Relaxed structures from a DFT study of an adatom of Al on free-standing monolayer 1T-ZrS2

They can include metastable forms and reference structures, such as a clean host or a free molecule. Learned potentials proposed many of the starting structures, and made any amorphous part.

A slab (AlS72Zr36, net moment 3 μB), relaxed in HSE06:
109
Lattice="22.0655 0 0 -11.0328 19.1093 0 0 0 19" pbc="T T F"
S 1.941 1.114 7.442
S 11.03 16.872 7.437
S 20.119 1.115 7.454
S 5.581 1.099 7.629
S 16.488 1.097 7.645
S -0.004 4.244 7.637
S 3.742 4.276 7.626
S 18.323 4.274 7.638
S 9.196 13.732 7.626
S 12.867 13.73 7.621
S -7.357 16.985 7.618
S 7.353 16.988 7.634
S 9.206 1.081 7.72
S 12.863 1.079 7.724
S 7.386 4.258 7.726
S 14.683 4.257 7.733
S -1.857 7.434 7.684
S 1.854 7.434 7.681
S 5.54 7.429 7.713
S 9.205 7.423 7.74
S 12.862 7.421 7.742
S 16.526 7.426 7.717
S -3.686 10.609 7.703
S -0.001 10.616 7.697
S 3.686 10.611 7.706
S 7.366 10.597 7.707
S 11.032 10.582 7.715
S 14.699 10.594 7.704
S -5.52 13.782 7.668
S -1.837 13.799 7.694
S 1.838 13.8 7.699
S 5.52 13.786 7.68
S -3.664 16.999 7.674
S 0.002 16.997 7.708
S 3.667 16.999 7.687
S 11.034 4.254 7.75
Zr -0.001 0.001 8.502
Zr 3.763 0.048 8.963
Zr 18.304 0.047 8.985
Zr 1.925 3.244 8.973
Zr 20.141 3.244 8.986
Zr 9.194 15.826 8.977
Zr 12.871 15.825 8.969
Zr 7.382 0 9.131
Zr 14.684 0 9.143
Zr 5.556 3.216 9.139
Zr -3.695 6.397 9.143
Zr 0 6.379 9.088
Zr 3.695 6.397 9.136
Zr -1.84 9.555 9.129
Zr 1.84 9.555 9.127
Zr 5.522 9.552 9.149
Zr 16.543 9.552 9.147
Zr -3.681 12.737 9.122
Zr 0 12.735 9.137
Zr 3.68 12.737 9.13
Zr 7.347 12.711 9.131
Zr 11.032 12.692 9.129
Zr 14.718 12.711 9.124
Zr -5.52 15.917 9.064
Zr -1.84 15.918 9.12
Zr 1.84 15.917 9.128
Zr 5.519 15.917 9.083
Zr 11.033 0.003 9.152
Zr 9.204 3.197 9.185
Zr 12.862 3.197 9.186
Zr 16.51 3.215 9.154
Zr 7.365 6.38 9.174
Zr 11.032 6.377 9.2
Zr 14.7 6.38 9.18
Zr 9.195 9.545 9.17
Zr 12.87 9.545 9.169
S -9.319 18.119 10.347
S 0.005 1.977 10.356
S 9.328 18.12 10.356
S 3.633 2.098 10.463
S 18.435 2.101 10.48
S 1.828 5.25 10.503
S -1.826 5.253 10.51
S 0 8.468 10.55
S -7.401 14.902 10.494
S -3.706 14.879 10.536
S 3.702 14.877 10.549
S 7.403 14.902 10.506
S 11.035 14.912 10.466
S -5.577 18.069 10.491
S 5.576 18.069 10.509
S 7.334 2.113 10.589
S 11.032 2.108 10.609
S 14.728 2.114 10.598
S 5.497 5.302 10.59
S 9.184 5.307 10.627
S 12.879 5.307 10.629
S 16.567 5.305 10.6
S -3.667 8.492 10.584
S 3.666 8.49 10.582
S 7.341 8.503 10.604
S 11.033 8.507 10.623
S 14.724 8.506 10.604
S -5.516 11.694 10.571
S -1.844 11.679 10.565
S 1.841 11.676 10.567
S 5.515 11.692 10.578
S 9.193 11.7 10.586
S 12.874 11.701 10.583
S -0.003 14.867 10.564
S -1.852 18.04 10.574
S 1.848 18.04 10.581
Al 0.01 0.002 11.563

A slab (AlS72Zr36, charge -1), relaxed in r2SCAN+rVV10:
109
Lattice="22.0701 0 0 -11.035 19.1132 0 0 0 19" pbc="T T F"
S 1.917 1.108 7.234
S 20.149 1.106 7.232
S 11.033 16.899 7.227
S 5.546 1.084 7.396
S 9.198 1.074 7.449
S 12.865 1.074 7.446
S 16.519 1.083 7.392
S -0.002 4.266 7.375
S 3.709 4.267 7.392
S 18.357 4.267 7.386
S -1.852 7.439 7.422
S 1.85 7.438 7.425
S 16.538 7.434 7.449
S -3.688 10.615 7.447
S -0.001 10.618 7.435
S 3.684 10.614 7.449
S 14.705 10.609 7.449
S -5.522 13.793 7.426
S -1.841 13.804 7.437
S 1.837 13.803 7.436
S 5.518 13.791 7.424
S 9.196 13.764 7.397
S 12.87 13.764 7.398
S -7.346 16.985 7.379
S -3.672 16.998 7.421
S -0.003 16.998 7.444
S 3.667 16.997 7.417
S 7.342 16.984 7.376
S 7.366 4.258 7.462
S 11.031 4.254 7.467
S 14.698 4.258 7.457
S 5.528 7.433 7.455
S 9.197 7.431 7.473
S 12.867 7.431 7.471
S 7.361 10.607 7.452
S 11.032 10.603 7.463
Zr -0.001 0.001 8.403
Zr 3.709 0.016 8.777
Zr 18.358 0.016 8.774
Zr 1.867 3.205 8.772
Zr 20.198 3.205 8.768
Zr -0.003 6.372 8.841
Zr -5.518 15.926 8.844
Zr 5.513 15.926 8.841
Zr 9.192 15.894 8.77
Zr 12.873 15.893 8.77
Zr 7.364 0.002 8.881
Zr 11.033 0.003 8.892
Zr 14.702 0.002 8.876
Zr 5.525 3.192 8.885
Zr 9.195 3.188 8.911
Zr 12.869 3.188 8.908
Zr 16.54 3.192 8.879
Zr 3.681 6.378 8.885
Zr 7.357 6.371 8.914
Zr 11.032 6.37 8.926
Zr 14.707 6.371 8.908
Zr 18.384 6.378 8.879
Zr -1.841 9.556 8.879
Zr 1.836 9.556 8.88
Zr 5.517 9.555 8.9
Zr 9.195 9.552 8.915
Zr 12.871 9.552 8.914
Zr 16.548 9.555 8.896
Zr -3.68 12.742 8.88
Zr -0.002 12.743 8.884
Zr 3.675 12.742 8.879
Zr 7.35 12.734 8.883
Zr 11.032 12.729 8.885
Zr 14.716 12.734 8.884
Zr -1.842 15.929 8.878
Zr 1.838 15.929 8.876
S -0.003 1.99 10.152
S -9.313 18.115 10.153
S 9.306 18.115 10.152
S 3.635 2.101 10.257
S 7.338 2.115 10.342
S 11.034 2.114 10.346
S 14.728 2.115 10.337
S 18.429 2.102 10.253
S -1.829 5.258 10.277
S 1.821 5.259 10.28
S 5.5 5.298 10.341
S 16.565 5.297 10.335
S -3.673 8.485 10.334
S -0.003 8.473 10.309
S 3.668 8.486 10.338
S 14.719 8.496 10.349
S -5.521 11.689 10.333
S -1.843 11.678 10.326
S 1.84 11.679 10.326
S 5.517 11.691 10.334
S 9.195 11.699 10.34
S 12.871 11.698 10.34
S -7.396 14.902 10.283
S -3.696 14.875 10.31
S -0.001 14.869 10.327
S 3.693 14.876 10.308
S 7.391 14.902 10.281
S 11.032 14.91 10.255
S -1.849 18.049 10.331
S 1.847 18.049 10.329
S -5.568 18.064 10.281
S 5.563 18.064 10.277
S 9.187 5.304 10.365
S 12.879 5.304 10.362
S 7.347 8.497 10.353
S 11.033 8.5 10.368
Al -0.002 0.007 11.773

A slab (AlS72Zr36, charge -1), relaxed in r2SCAN+rVV10:
109
Lattice="22.0701 0 0 -11.035 19.1132 0 0 0 19" pbc="T T F"
S 1.879 1.08 7.342
S 16.511 1.083 7.35
S 20.237 1.059 7.288
S 0.039 4.265 7.337
S 7.361 16.947 7.337
S 11.039 16.945 7.345
S 5.533 1.079 7.431
S 9.197 1.075 7.446
S 12.86 1.081 7.436
S 3.692 4.253 7.431
S 14.702 4.253 7.426
S 18.353 4.273 7.35
S -1.838 7.438 7.398
S 1.862 7.432 7.429
S 16.528 7.436 7.435
S -3.686 10.616 7.424
S 0.006 10.617 7.425
S 3.691 10.61 7.436
S 14.702 10.611 7.448
S -5.521 13.797 7.428
S -1.839 13.804 7.432
S 1.843 13.799 7.425
S 5.528 13.783 7.427
S 9.199 13.79 7.429
S 12.867 13.781 7.432
S -7.349 16.985 7.393
S -3.675 16.995 7.428
S -0.002 16.996 7.425
S 3.672 16.987 7.4
S 7.359 4.256 7.463
S 11.035 4.259 7.473
S 5.528 7.426 7.465
S 9.197 7.432 7.491
S 12.864 7.427 7.471
S 7.368 10.611 7.465
S 11.028 10.611 7.464
Zr -1.841 3.215 8.677
Zr -11.01 19.099 8.681
Zr 7.329 19.1 8.675
Zr 3.68 -0.001 8.834
Zr 1.866 3.201 8.826
Zr 16.517 3.207 8.831
Zr -3.677 6.377 8.836
Zr 0 6.373 8.837
Zr -9.192 15.925 8.834
Zr 5.514 15.925 8.834
Zr 9.194 15.894 8.826
Zr 3.672 19.109 8.839
Zr 7.357 0 8.876
Zr 11.033 -0.001 8.882
Zr 5.522 3.183 8.902
Zr 9.192 3.187 8.908
Zr 12.862 3.183 8.909
Zr 3.678 6.379 8.901
Zr 7.355 6.373 8.928
Zr 11.031 6.372 8.931
Zr 14.709 6.381 8.906
Zr -5.517 9.558 8.88
Zr -1.837 9.556 8.861
Zr 1.839 9.555 8.873
Zr 5.517 9.556 8.903
Zr 9.193 9.556 8.929
Zr 12.871 9.556 8.909
Zr -7.356 12.742 8.879
Zr -3.677 12.741 8.872
Zr 0.002 12.74 8.871
Zr 3.678 12.74 8.873
Zr 7.348 12.736 8.897
Zr 11.04 12.737 8.903
Zr -5.518 15.929 8.862
Zr -1.838 15.927 8.873
Zr 1.84 15.925 8.863
S -0.074 2.084 10.246
S -1.843 5.253 10.235
S -9.247 18.079 10.234
S 5.563 18.08 10.234
S 9.192 18.136 10.248
S 3.64 2.114 10.308
S 7.346 2.11 10.341
S 14.747 2.113 10.304
S 18.465 2.081 10.255
S 1.812 5.285 10.303
S 5.499 5.301 10.349
S 16.577 5.284 10.305
S -3.671 8.476 10.305
S -0.009 8.475 10.308
S 3.661 8.495 10.339
S -5.516 11.683 10.319
S -1.84 11.675 10.311
S 1.834 11.682 10.314
S 5.508 11.694 10.339
S 9.192 11.7 10.348
S 12.879 11.694 10.343
S -7.371 14.883 10.303
S -3.685 14.869 10.315
S 0.003 14.867 10.312
S 3.691 14.882 10.307
S 7.361 14.899 10.3
S 11.023 14.903 10.307
S -1.843 18.048 10.319
S -5.539 18.055 10.303
S 1.858 18.053 10.308
S 11.04 2.112 10.352
S 9.192 5.3 10.369
S 12.886 5.302 10.354
S 7.346 8.5 10.371
S 11.04 8.5 10.369
S 14.725 8.494 10.35
Al 20.225 1.063 11.712

A slab (AlS72Zr36, charge -2, net moment 1 μB), relaxed in r2SCAN+rVV10:
109
Lattice="22.0701 0 0 -11.035 19.1132 0 0 0 19" pbc="T T F"
S 1.874 1.078 7.335
S 16.52 1.081 7.338
S 20.234 1.065 7.299
S 0.031 4.269 7.339
S 18.362 4.271 7.345
S 7.356 16.948 7.343
S 11.041 16.948 7.346
S 5.53 1.076 7.423
S 9.198 1.071 7.428
S 12.865 1.077 7.425
S 3.688 4.251 7.417
S 7.357 4.254 7.447
S 14.707 4.253 7.418
S -1.839 7.44 7.392
S 1.859 7.435 7.423
S 5.525 7.427 7.443
S 12.87 7.428 7.448
S 16.534 7.435 7.427
S -3.683 10.618 7.423
S 0.005 10.618 7.422
S 3.688 10.612 7.43
S 14.706 10.613 7.435
S -5.519 13.798 7.421
S -1.838 13.803 7.429
S 1.843 13.799 7.418
S 5.527 13.785 7.425
S 9.198 13.794 7.415
S 12.868 13.784 7.428
S -7.349 16.984 7.395
S -3.674 16.992 7.422
S -0.001 16.993 7.421
S 3.674 16.986 7.396
S 11.039 4.255 7.451
S 9.198 7.432 7.469
S 7.367 10.615 7.451
S 11.029 10.615 7.451
Zr -1.839 3.212 8.695
Zr -11.01 19.097 8.69
Zr 7.334 19.097 8.691
Zr 3.68 -0.001 8.837
Zr 14.713 -0.001 8.838
Zr 1.866 3.199 8.82
Zr 16.525 3.199 8.823
Zr -3.679 6.371 8.838
Zr 0.001 6.37 8.836
Zr -9.192 15.925 8.838
Zr 5.517 15.926 8.836
Zr 9.197 15.891 8.825
Zr 7.358 0 8.871
Zr 11.036 -0.001 8.873
Zr 5.523 3.18 8.889
Zr 9.196 3.185 8.893
Zr 12.869 3.18 8.893
Zr 3.679 6.375 8.889
Zr 7.357 6.368 8.908
Zr 11.035 6.368 8.91
Zr 14.714 6.376 8.895
Zr -5.516 9.555 8.874
Zr -1.838 9.551 8.862
Zr 1.84 9.555 8.87
Zr 5.519 9.553 8.891
Zr 9.196 9.553 8.909
Zr 12.874 9.553 8.895
Zr -7.355 12.74 8.875
Zr -3.677 12.741 8.873
Zr 0.002 12.741 8.871
Zr 3.679 12.741 8.871
Zr 7.351 12.736 8.894
Zr 11.042 12.736 8.896
Zr -5.518 15.929 8.862
Zr -1.838 15.928 8.872
Zr 1.842 15.928 8.862
S -1.838 5.257 10.243
S -9.238 18.074 10.242
S 5.562 18.073 10.242
S -0.067 2.08 10.26
S 3.648 2.115 10.303
S 7.35 2.112 10.334
S 11.042 2.112 10.338
S 14.745 2.115 10.304
S 18.463 2.079 10.265
S 1.819 5.282 10.306
S 5.505 5.299 10.336
S 12.886 5.299 10.34
S 16.575 5.282 10.309
S -3.672 8.476 10.307
S -0.003 8.475 10.306
S 3.667 8.492 10.332
S 14.725 8.492 10.339
S -5.515 11.679 10.318
S -1.838 11.673 10.317
S 1.838 11.678 10.314
S 5.513 11.687 10.339
S 9.196 11.69 10.34
S 12.879 11.688 10.342
S -7.368 14.878 10.307
S -3.681 14.867 10.315
S 0.005 14.866 10.313
S 3.691 14.877 10.307
S 7.366 14.894 10.303
S 11.026 14.895 10.306
S -1.839 18.047 10.316
S -5.535 18.054 10.31
S 1.858 18.053 10.311
S 9.197 18.132 10.267
S 9.195 5.3 10.357
S 7.35 8.495 10.353
S 11.041 8.496 10.354
Al 20.233 1.06 11.701

A slab (AlS72Zr36, charge -2, net moment 1 μB), relaxed in r2SCAN+rVV10:
109
Lattice="22.0701 0 0 -11.035 19.1132 0 0 0 19" pbc="T T F"
S 1.91 1.1 7.238
S 20.152 1.102 7.241
S 11.032 16.902 7.237
S 5.546 1.077 7.393
S 9.199 1.069 7.449
S 16.519 1.078 7.396
S -0.004 4.259 7.377
S 3.706 4.261 7.392
S 18.356 4.261 7.396
S -1.853 7.434 7.429
S 1.845 7.435 7.427
S 5.526 7.43 7.447
S -3.687 10.612 7.448
S -0.004 10.617 7.445
S 3.68 10.613 7.446
S 7.359 10.606 7.447
S 14.705 10.605 7.449
S -5.521 13.79 7.427
S -1.841 13.8 7.445
S 1.835 13.8 7.445
S 5.514 13.791 7.428
S 9.194 13.765 7.393
S 12.871 13.765 7.394
S -7.347 16.98 7.375
S -3.672 16.992 7.426
S -0.003 16.993 7.448
S 3.666 16.993 7.428
S 7.34 16.98 7.377
S 12.866 1.069 7.45
S 11.033 4.249 7.466
S 7.366 4.252 7.45
S 14.698 4.251 7.455
S 9.198 7.427 7.466
S 12.867 7.427 7.467
S 16.538 7.429 7.45
S 11.032 10.601 7.451
Zr 22.066 -0.002 8.436
Zr 3.701 0.015 8.781
Zr 18.361 0.015 8.784
Zr 1.865 3.197 8.781
Zr 20.198 3.197 8.783
Zr 9.195 15.894 8.781
Zr 12.868 15.894 8.781
Zr 7.358 0 8.881
Zr 11.031 0.001 8.9
Zr 14.705 0 8.885
Zr 5.52 3.186 8.881
Zr 9.192 3.185 8.908
Zr 12.869 3.185 8.911
Zr 16.542 3.187 8.886
Zr -0.004 6.362 8.851
Zr 3.679 6.371 8.88
Zr 7.355 6.368 8.907
Zr 11.031 6.368 8.921
Zr 14.707 6.368 8.91
Zr 18.384 6.371 8.884
Zr -1.843 9.551 8.888
Zr 1.836 9.551 8.887
Zr 5.517 9.552 8.898
Zr 9.193 9.553 8.908
Zr 12.869 9.553 8.908
Zr 16.546 9.553 8.899
Zr -3.685 12.741 8.887
Zr -0.004 12.74 8.895
Zr 3.677 12.74 8.888
Zr 7.353 12.735 8.881
Zr 11.032 12.732 8.882
Zr 14.71 12.735 8.881
Zr -5.526 15.928 8.851
Zr -1.845 15.927 8.887
Zr 1.838 15.927 8.888
Zr 5.518 15.928 8.852
S -0.003 1.994 10.175
S -9.309 18.112 10.174
S 9.301 18.111 10.175
S 3.638 2.1 10.27
S 7.337 2.114 10.341
S 14.724 2.114 10.344
S 18.425 2.1 10.273
S -1.832 5.26 10.29
S 1.825 5.26 10.288
S 5.499 5.297 10.339
S 16.562 5.297 10.343
S -3.677 8.484 10.34
S -0.004 8.471 10.323
S 3.668 8.483 10.338
S -5.527 11.688 10.338
S -1.847 11.676 10.336
S 1.838 11.676 10.335
S 5.518 11.688 10.338
S 9.193 11.696 10.339
S 12.868 11.696 10.34
S -7.396 14.897 10.289
S -3.701 14.874 10.322
S -0.004 14.867 10.336
S 3.692 14.874 10.323
S 7.388 14.896 10.289
S 11.031 14.907 10.27
S -1.854 18.048 10.338
S 1.845 18.048 10.34
S -5.567 18.063 10.288
S 5.559 18.062 10.291
S 11.03 2.115 10.355
S 9.186 5.304 10.362
S 12.875 5.304 10.364
S 7.347 8.496 10.354
S 11.031 8.499 10.363
S 14.714 8.496 10.355
Al 22.066 -0.001 11.763

A slab (AlS72Zr36, charge -2, net moment 3 μB), relaxed in r2SCAN+rVV10:
109
Lattice="22.0701 0 0 -11.035 19.1132 0 0 0 19" pbc="T T F"
S 1.874 1.078 7.343
S 16.518 1.078 7.347
S 20.229 1.058 7.288
S 0.034 4.266 7.341
S 18.356 4.267 7.343
S 7.357 16.948 7.349
S 11.035 16.946 7.347
S 5.529 1.074 7.419
S 9.196 1.069 7.435
S 12.863 1.075 7.422
S 3.688 4.251 7.416
S 7.357 4.251 7.446
S 11.036 4.251 7.448
S 14.703 4.25 7.42
S -1.84 7.44 7.395
S 1.857 7.434 7.415
S 5.523 7.429 7.444
S 12.869 7.428 7.446
S 16.533 7.434 7.418
S -3.683 10.618 7.423
S 0.004 10.618 7.422
S 3.687 10.613 7.431
S 7.363 10.616 7.446
S 11.029 10.616 7.447
S 14.705 10.613 7.432
S -5.52 13.8 7.425
S -1.839 13.804 7.426
S 1.841 13.8 7.425
S 5.525 13.786 7.42
S 9.196 13.794 7.422
S 12.867 13.786 7.42
S -7.35 16.983 7.399
S -3.677 16.991 7.426
S -0.002 16.992 7.427
S 3.671 16.984 7.401
S 9.196 7.432 7.456
Zr -1.839 3.211 8.686
Zr -11.012 19.098 8.691
Zr 7.332 19.097 8.694
Zr 1.867 3.2 8.818
Zr 16.524 3.202 8.821
Zr -3.678 6.373 8.838
Zr 0.001 6.372 8.837
Zr -9.194 15.925 8.842
Zr 5.516 15.924 8.842
Zr 9.197 15.893 8.828
Zr -7.355 19.111 8.84
Zr 3.676 19.111 8.842
Zr 7.356 -0.002 8.874
Zr 11.034 -0.002 8.875
Zr 5.523 3.18 8.89
Zr 9.195 3.186 8.891
Zr 12.868 3.18 8.895
Zr 3.678 6.377 8.888
Zr 7.356 6.37 8.9
Zr 11.035 6.37 8.902
Zr 14.713 6.378 8.891
Zr -5.518 9.556 8.872
Zr -1.839 9.553 8.861
Zr 1.839 9.555 8.87
Zr 5.519 9.555 8.889
Zr 9.196 9.557 8.902
Zr 12.872 9.555 8.89
Zr -7.357 12.741 8.874
Zr -3.68 12.741 8.874
Zr 0 12.741 8.874
Zr 3.678 12.741 8.873
Zr 7.351 12.738 8.894
Zr 11.041 12.738 8.893
Zr -5.521 15.928 8.865
Zr -1.84 15.927 8.876
Zr 1.842 15.928 8.866
S -1.839 5.255 10.245
S -9.242 18.077 10.25
S -0.069 2.083 10.257
S 3.645 2.118 10.302
S 7.351 2.115 10.334
S 11.039 2.114 10.337
S 14.747 2.117 10.305
S 18.462 2.083 10.261
S 1.818 5.283 10.299
S 5.506 5.302 10.339
S 9.195 5.303 10.346
S 12.885 5.303 10.343
S 16.574 5.283 10.302
S -3.672 8.476 10.306
S -0.006 8.475 10.304
S 3.668 8.493 10.331
S 7.351 8.497 10.345
S 11.04 8.497 10.346
S 14.723 8.494 10.334
S -5.516 11.679 10.324
S -1.839 11.672 10.315
S 1.838 11.679 10.322
S 5.512 11.686 10.335
S 9.196 11.691 10.344
S 12.88 11.687 10.336
S -7.369 14.878 10.31
S -3.684 14.867 10.317
S 0.005 14.867 10.317
S 3.69 14.877 10.309
S 7.367 14.895 10.307
S 11.024 14.895 10.308
S -1.84 18.048 10.326
S -5.537 18.054 10.309
S 1.857 18.053 10.31
S 5.562 18.075 10.251
S 9.196 18.132 10.265
Al 20.23 1.067 11.712

A slab (AlS72Zr36, charge +2, net moment 1 μB), relaxed in HSE06:
109
Lattice="22.0655 0 0 -11.0328 19.1093 0 0 0 19" pbc="T T F"
S 20.227 1.061 7.462
S 1.882 1.111 7.554
S 16.507 1.112 7.556
S 0.065 4.259 7.554
S 18.324 4.259 7.556
S -1.838 7.434 7.607
S -3.69 10.611 7.633
S 0.014 10.611 7.634
S -5.527 13.792 7.633
S -1.838 13.8 7.629
S 1.85 13.792 7.634
S 7.376 16.925 7.554
S 11.012 16.924 7.553
S -7.351 16.984 7.606
S -3.674 17 7.633
S -0.001 17.001 7.635
S 3.675 16.985 7.608
S 5.538 1.101 7.665
S 9.196 1.097 7.687
S 12.851 1.101 7.667
S 3.737 4.281 7.669
S 7.363 4.27 7.749
S 14.653 4.28 7.672
S 1.884 7.43 7.665
S 5.541 7.426 7.748
S 12.849 7.425 7.75
S 16.505 7.429 7.666
S 3.708 10.598 7.685
S 7.373 10.599 7.748
S 11.017 10.598 7.749
S 14.68 10.598 7.685
S 9.195 13.733 7.669
S 5.541 13.764 7.665
S 12.849 13.762 7.664
S 11.027 4.269 7.75
S 9.195 7.431 7.788
Zr -1.838 3.253 8.791
Zr -10.973 19.075 8.791
Zr 7.297 19.075 8.792
Zr 1.955 3.251 8.991
Zr 16.435 3.251 8.995
Zr -3.682 6.404 9.038
Zr 0.006 6.404 9.038
Zr -1.838 9.569 9.046
Zr 9.195 15.791 8.991
Zr -9.166 15.902 9.035
Zr -5.503 15.917 9.047
Zr 1.827 15.917 9.048
Zr 5.49 15.903 9.038
Zr -7.322 19.097 9.037
Zr 3.646 19.097 9.038
Zr -5.513 9.569 9.082
Zr 1.836 9.568 9.083
Zr -7.341 12.735 9.083
Zr -3.673 12.742 9.062
Zr -0.004 12.742 9.063
Zr 3.665 12.735 9.081
Zr -1.838 15.919 9.061
Zr -3.666 19.1 9.082
Zr -0.01 19.099 9.085
Zr 5.563 3.179 9.172
Zr 9.194 3.189 9.167
Zr 12.827 3.179 9.174
Zr 3.696 6.412 9.172
Zr 7.363 6.374 9.222
Zr 11.026 6.374 9.223
Zr 14.693 6.412 9.174
Zr 9.195 9.546 9.222
Zr 5.521 9.553 9.166
Zr 12.869 9.552 9.167
Zr 7.328 12.703 9.172
Zr 11.061 12.703 9.172
S -0.084 2.074 10.421
S 18.475 2.074 10.422
S -1.838 5.232 10.392
S -9.258 18.084 10.392
S 5.583 18.085 10.393
S 9.195 18.146 10.421
S 3.626 2.11 10.496
S 14.763 2.11 10.498
S 1.803 5.269 10.496
S 16.587 5.27 10.498
S -3.661 8.475 10.492
S -0.016 8.474 10.491
S -5.503 11.685 10.512
S -1.839 11.672 10.491
S 1.828 11.685 10.512
S -7.363 14.887 10.491
S -3.682 14.866 10.491
S 0.005 14.866 10.491
S 3.686 14.886 10.492
S 7.371 14.915 10.496
S 11.019 14.915 10.495
S -5.54 18.043 10.491
S -1.839 18.033 10.513
S 1.864 18.043 10.493
S 7.351 2.088 10.579
S 11.036 2.089 10.58
S 5.493 5.294 10.607
S 9.194 5.287 10.637
S 12.895 5.295 10.609
S 3.647 8.507 10.578
S 7.337 8.503 10.636
S 11.052 8.503 10.637
S 14.743 8.507 10.579
S 5.489 11.699 10.578
S 9.195 11.705 10.607
S 12.9 11.699 10.578
Al 20.229 1.06 11.538

A slab (AlS72Zr36, charge +1), relaxed in HSE06:
109
Lattice="22.0655 0 0 -11.0328 19.1093 0 0 0 19" pbc="T T F"
S 11.033 16.988 7.206
S 1.88 1.084 7.28
S 20.183 1.084 7.285
S -0.001 4.257 7.336
S -5.507 13.798 7.335
S 5.508 13.799 7.336
S 9.197 13.757 7.279
S 12.87 13.756 7.279
S -7.315 17.013 7.279
S 7.315 17.015 7.284
S 5.541 1.077 7.37
S 9.199 1.074 7.416
S 12.868 1.074 7.419
S 16.526 1.077 7.378
S 7.368 4.245 7.415
S 11.034 4.247 7.436
S 14.699 4.245 7.419
S 3.704 4.253 7.368
S 18.361 4.252 7.373
S -1.847 7.432 7.369
S 1.846 7.433 7.367
S 5.531 7.425 7.388
S 9.202 7.423 7.414
S 12.864 7.423 7.415
S 16.536 7.424 7.391
S -3.681 10.611 7.367
S 0 10.618 7.37
S 3.681 10.612 7.366
S 7.364 10.593 7.367
S 11.033 10.59 7.369
S 14.702 10.592 7.368
S -1.835 13.809 7.367
S 1.835 13.81 7.368
S -3.66 17.008 7.369
S 0.001 17.004 7.391
S 3.66 17.009 7.373
Zr 0 0.032 8.588
Zr -9.167 15.91 8.586
Zr 9.167 15.911 8.588
Zr 3.721 0.026 8.737
Zr 18.345 0.026 8.748
Zr 11.033 12.692 8.738
Zr 7.372 -0.001 8.837
Zr 11.033 0.003 8.844
Zr 14.694 0 8.843
Zr -1.84 3.201 8.761
Zr 1.84 3.2 8.756
Zr 5.523 3.202 8.836
Zr 16.543 3.202 8.843
Zr -3.677 6.376 8.809
Zr 0 6.378 8.787
Zr 3.677 6.376 8.806
Zr 7.357 6.37 8.841
Zr 14.709 6.37 8.843
Zr 9.184 9.543 8.834
Zr 12.882 9.542 8.835
Zr -5.512 9.554 8.807
Zr -1.837 9.557 8.8
Zr 1.838 9.557 8.8
Zr 5.512 9.554 8.805
Zr -7.343 12.732 8.756
Zr -3.671 12.737 8.786
Zr 0 12.74 8.8
Zr 3.672 12.737 8.787
Zr 7.343 12.732 8.756
Zr -5.502 15.919 8.757
Zr -1.834 15.923 8.807
Zr 1.835 15.923 8.809
Zr 5.503 15.92 8.76
Zr 9.197 3.188 8.869
Zr 12.869 3.188 8.871
Zr 11.033 6.368 8.868
S 0.001 2.064 10.142
S -7.408 14.895 10.139
S 7.408 14.893 10.141
S 11.034 14.94 10.132
S -9.258 18.01 10.132
S 9.262 18.01 10.135
S 3.65 2.096 10.208
S 18.417 2.097 10.215
S -1.829 5.289 10.22
S 1.83 5.288 10.217
S -3.675 8.497 10.24
S 0.001 8.488 10.229
S 3.675 8.496 10.238
S -5.53 11.698 10.217
S -1.845 11.683 10.229
S 1.845 11.682 10.229
S 5.531 11.698 10.216
S 9.205 11.718 10.207
S 12.861 11.718 10.208
S -3.701 14.867 10.217
S -0.001 14.86 10.24
S 3.701 14.866 10.219
S -5.556 18.039 10.208
S 5.555 18.038 10.215
S 7.339 2.116 10.275
S 11.032 2.115 10.294
S 14.725 2.116 10.281
S 5.502 5.31 10.263
S 9.185 5.315 10.292
S 12.879 5.316 10.294
S 16.564 5.311 10.267
S 7.348 8.508 10.262
S 11.033 8.513 10.274
S 14.718 8.508 10.263
S -1.847 18.036 10.265
S 1.845 18.036 10.268
Al 11.039 16.985 11.794
